Relaxed surfaces of CoRhGe2 (Pmn21)

Miller indices refer to the conventional cell with roughly a = 3.2 Å, b = 5.6 Å, c = 6.3 Å. A slab's termination, or an adsorbate's site, needn't be the most stable one. Unless it was free, the lattice is the bulk crystal's, which may come from another functional.

A (101) slab (12 Co, 24 Ge and 12 Rh atoms), relaxed in RPBE with the first 28 atoms held:
48
Lattice="9.1361 0 0 2.1647 8.8772 0 0 0 22.0184" pbc="T T F"
Ge 2.143 2.142 6.117
Ge 5.414 3.783 6.11
Ge 7.794 6.581 6.117
Ge 11.064 8.222 6.11
Rh 3.139 4.29 6.691
Rh 7.734 4.25 6.69
Rh 4.248 8.689 6.69
Rh 8.79 8.728 6.691
Co 9.079 1.654 7.015
Co 4.418 1.771 7.02
Co 5.593 6.093 7.015
Co 10.069 6.21 7.02
Ge 6.767 2.11 7.706
Ge 9.964 3.855 7.705
Ge 3.281 6.548 7.706
Ge 6.479 8.294 7.705
Ge 1.055 0.452 8.836
Ge 3.516 3.136 8.836
Ge 6.706 4.891 8.836
Ge 9.166 7.574 8.836
Rh 3.396 0.838 9.612
Rh 7.932 0.882 9.611
Rh 4.446 5.321 9.611
Rh 9.047 5.277 9.612
Co 1.207 2.725 9.897
Co 5.758 2.748 9.896
Co 2.272 7.187 9.896
Co 6.857 7.164 9.897
Ge 5.649 0.426 10.615
Ge 8.063 3.167 10.617
Ge 2.163 4.864 10.615
Ge 4.578 7.605 10.617
Ge 2.265 1.456 11.814
Ge 4.774 4.077 11.815
Ge 7.916 5.895 11.814
Ge 10.425 8.516 11.815
Rh 4.653 1.77 12.515
Rh 9.133 1.883 12.518
Rh 10.303 6.209 12.515
Rh 5.647 6.321 12.518
Co 2.435 3.723 12.654
Co 7.016 3.704 12.654
Co 3.531 8.143 12.654
Co 8.086 8.161 12.654
Ge 6.885 1.372 13.359
Ge 9.274 4.147 13.358
Ge 3.399 5.81 13.359
Ge 5.788 8.586 13.358

A (101) slab (12 Co, 24 Ge and 12 Rh atoms), relaxed in RPBE with the first 28 atoms held:
48
Lattice="9.1361 0 0 2.1647 8.8772 0 0 0 22.0184" pbc="T T F"
Ge 6.919 1.398 6.122
Ge 9.306 4.175 6.123
Ge 3.434 5.837 6.122
Ge 5.82 8.613 6.123
Co 2.474 3.744 6.798
Co 7.046 3.737 6.8
Co 3.56 8.175 6.8
Co 8.125 8.183 6.798
Rh 4.682 1.8 6.961
Rh 9.169 1.905 6.959
Rh 10.333 6.238 6.961
Rh 5.683 6.344 6.959
Ge 2.3 1.488 7.696
Ge 4.814 4.103 7.695
Ge 7.95 5.927 7.696
Ge 10.464 8.542 7.695
Ge 5.651 0.403 8.837
Ge 8.04 3.176 8.836
Ge 2.166 4.841 8.837
Ge 4.554 7.615 8.836
Co 1.207 2.725 9.622
Co 5.758 2.748 9.622
Co 2.272 7.187 9.622
Co 6.857 7.164 9.622
Rh 3.396 0.838 9.907
Rh 7.932 0.882 9.908
Rh 4.446 5.321 9.908
Rh 9.047 5.277 9.907
Ge 1.062 0.431 10.652
Ge 3.492 3.149 10.651
Ge 6.713 4.87 10.652
Ge 9.143 7.587 10.651
Ge 6.775 2.117 11.807
Ge 9.972 3.862 11.809
Ge 3.29 6.555 11.807
Ge 6.486 8.301 11.809
Co 9.09 1.657 12.479
Co 4.422 1.784 12.472
Co 5.605 6.095 12.479
Co 10.072 6.222 12.472
Rh 3.147 4.297 12.813
Rh 7.741 4.257 12.814
Rh 4.255 8.696 12.814
Rh 8.797 8.735 12.813
Ge 2.15 2.149 13.385
Ge 5.421 3.788 13.392
Ge 7.801 6.588 13.385
Ge 11.072 8.227 13.392

A (101) slab with H added as an adsorbate (12 Co, 24 Ge, 1 H and 12 Rh atoms, net moment 0.8 μB), relaxed in RPBE with the first 28 atoms held:
49
Lattice="9.1361 0 0 2.1647 8.8772 0 0 0 22.0184" pbc="T T F"
Ge 6.919 1.398 6.122
Ge 9.306 4.175 6.123
Ge 3.434 5.837 6.122
Ge 5.82 8.613 6.123
Co 2.474 3.744 6.798
Co 7.046 3.737 6.8
Co 3.56 8.175 6.8
Co 8.125 8.183 6.798
Rh 4.682 1.8 6.961
Rh 9.169 1.905 6.959
Rh 10.333 6.238 6.961
Rh 5.683 6.344 6.959
Ge 2.3 1.488 7.696
Ge 4.814 4.103 7.695
Ge 7.95 5.927 7.696
Ge 10.464 8.542 7.695
Ge 5.651 0.403 8.837
Ge 8.04 3.176 8.836
Ge 2.166 4.841 8.837
Ge 4.554 7.615 8.836
Co 1.207 2.725 9.622
Co 5.758 2.748 9.622
Co 2.272 7.187 9.622
Co 6.857 7.164 9.622
Rh 3.396 0.838 9.907
Rh 7.932 0.882 9.908
Rh 4.446 5.321 9.908
Rh 9.047 5.277 9.907
Ge 3.497 3.141 10.646
Ge 9.14 7.585 10.646
Ge 1.054 0.451 10.66
Ge 6.717 4.851 10.672
Ge 6.735 2.079 11.783
Ge 9.979 3.872 11.773
Ge 3.311 6.567 11.81
Ge 6.473 8.28 11.814
Co 4.407 1.775 12.48
Co 5.631 6.045 12.476
Co 10.09 6.228 12.475
Co 9.051 1.73 12.602
Rh 3.139 4.307 12.792
Rh 4.254 8.72 12.805
Rh 8.775 8.701 12.81
Rh 7.755 4.178 12.909
Ge 2.148 2.162 13.392
Ge 5.399 3.768 13.396
Ge 7.805 6.541 13.375
Ge 11.068 8.269 13.379
H 8.52 2.749 13.751

A (101) slab with H added as an adsorbate (12 Co, 24 Ge, 1 H and 12 Rh atoms, net moment 0.5 μB), relaxed in RPBE with the first 28 atoms held:
49
Lattice="9.1361 0 0 2.1647 8.8772 0 0 0 22.0184" pbc="T T F"
Ge 2.143 2.142 6.117
Ge 5.414 3.783 6.11
Ge 7.794 6.581 6.117
Ge 11.064 8.222 6.11
Rh 3.139 4.29 6.691
Rh 7.734 4.25 6.69
Rh 4.248 8.689 6.69
Rh 8.79 8.728 6.691
Co 9.079 1.654 7.015
Co 4.418 1.771 7.02
Co 5.593 6.093 7.015
Co 10.069 6.21 7.02
Ge 6.767 2.11 7.706
Ge 9.964 3.855 7.705
Ge 3.281 6.548 7.706
Ge 6.479 8.294 7.705
Ge 1.055 0.452 8.836
Ge 3.516 3.136 8.836
Ge 6.706 4.891 8.836
Ge 9.166 7.574 8.836
Rh 3.396 0.838 9.612
Rh 7.932 0.882 9.611
Rh 4.446 5.321 9.611
Rh 9.047 5.277 9.612
Co 1.207 2.725 9.897
Co 5.758 2.748 9.896
Co 2.272 7.187 9.896
Co 6.857 7.164 9.897
Ge 5.65 0.424 10.623
Ge 8.042 3.184 10.621
Ge 2.157 4.87 10.619
Ge 4.589 7.591 10.628
Ge 2.256 1.445 11.814
Ge 4.759 4.061 11.779
Ge 7.955 5.967 11.77
Ge 10.447 8.532 11.822
Rh 4.644 1.765 12.522
Rh 9.117 1.922 12.501
Rh 10.312 6.228 12.532
Co 2.428 3.717 12.649
Rh 5.705 6.223 12.671
Co 3.555 8.099 12.657
Co 8.108 8.194 12.678
Co 7.009 3.757 12.759
Ge 5.797 8.562 13.345
Ge 6.885 1.403 13.373
Ge 9.274 4.176 13.371
Ge 3.394 5.781 13.375
H 6.434 5.007 13.712

A (101) slab with S added as an adsorbate (12 Co, 24 Ge, 12 Rh and 1 S atoms, net moment 0.6 μB), relaxed in RPBE with the first 28 atoms held:
49
Lattice="9.1361 0 0 2.1647 8.8772 0 0 0 22.0184" pbc="T T F"
Ge 6.919 1.398 6.122
Ge 9.306 4.175 6.123
Ge 3.434 5.837 6.122
Ge 5.82 8.613 6.123
Co 2.474 3.744 6.798
Co 7.046 3.737 6.8
Co 3.56 8.175 6.8
Co 8.125 8.183 6.798
Rh 4.682 1.8 6.961
Rh 9.169 1.905 6.959
Rh 10.333 6.238 6.961
Rh 5.683 6.344 6.959
Ge 2.3 1.488 7.696
Ge 4.814 4.103 7.695
Ge 7.95 5.927 7.696
Ge 10.464 8.542 7.695
Ge 5.651 0.403 8.837
Ge 8.04 3.176 8.836
Ge 2.166 4.841 8.837
Ge 4.554 7.615 8.836
Co 1.207 2.725 9.622
Co 5.758 2.748 9.622
Co 2.272 7.187 9.622
Co 6.857 7.164 9.622
Rh 3.396 0.838 9.907
Rh 7.932 0.882 9.908
Rh 4.446 5.321 9.908
Rh 9.047 5.277 9.907
Ge 1.058 0.431 10.636
Ge 6.704 4.872 10.641
Ge 3.528 3.133 10.677
Ge 9.11 7.615 10.702
Ge 6.768 2.148 11.735
Ge 10.038 3.925 11.809
Ge 3.257 6.537 11.818
Ge 6.427 8.242 11.775
Co 9.105 1.71 12.438
Co 4.41 1.652 12.536
Co 5.593 6.093 12.495
Co 10.013 6.285 12.47
Rh 7.758 4.248 12.754
Rh 3.261 4.275 12.823
Rh 4.201 8.714 12.811
Rh 8.714 8.829 13.061
Ge 2.142 2.185 13.409
Ge 7.777 6.57 13.404
Ge 11.026 8.278 13.375
Ge 5.507 3.694 13.629
S 5.418 1.448 14.49
